Relaxed crystal structures

La2O2Te (I4/mmm), relaxed in HSE06:
{"group": "I4/mmm", "cell": {"a": 4.118, "c": 13.147}, "sites": [["La", "4e", 0, 0, 0.3404], ["O", "4d", 0, 0.5, 0.25], ["Te", "2a", 0, 0, 0]]}

PbLa3O6 (R-3), relaxed in HSE06:
{"group": "R-3", "cell": {"a": 10.354, "c": 11.551}, "sites": [["Pb", "3a", 0, 0, 0], ["Pb", "3b", 0, 0, 0.5], ["La", "18f", 0.0403, 0.2671, 0.2044], ["O", "18f", 0.0288, 0.1796, 0.8835], ["O", "18f", 0.0356, 0.2391, 0.4056]]}

PbLa3O6 (C2/c), relaxed in HSE06:
{"group": "C2/c", "cell": {"a": 15.997, "b": 11.247, "c": 11.303, "beta": 135.34}, "sites": [["Pb", "4c", 0.25, 0.25, 0], ["Pb", "4d", 0.25, 0.25, 0.5], ["La", "8f", 0.2532, 0.0002, 0.2825], ["La", "8f", 0.9708, 0.2439, 0.9689], ["La", "4e", 0, 0.0271, 0.25], ["La", "4e", 0, 0.5364, 0.25], ["O", "8f", 0.3731, 0.1673, 0.9926], ["O", "8f", 0.1598, 0.3814, 0.7895], ["O", "8f", 0.376, 0.3715, 0.2103], ["O", "8f", 0.3815, 0.3644, 0.7762], ["O", "8f", 0.1424, 0.1064, 0.5296], ["O", "8f", 0.4078, 0.1098, 0.5393]]}
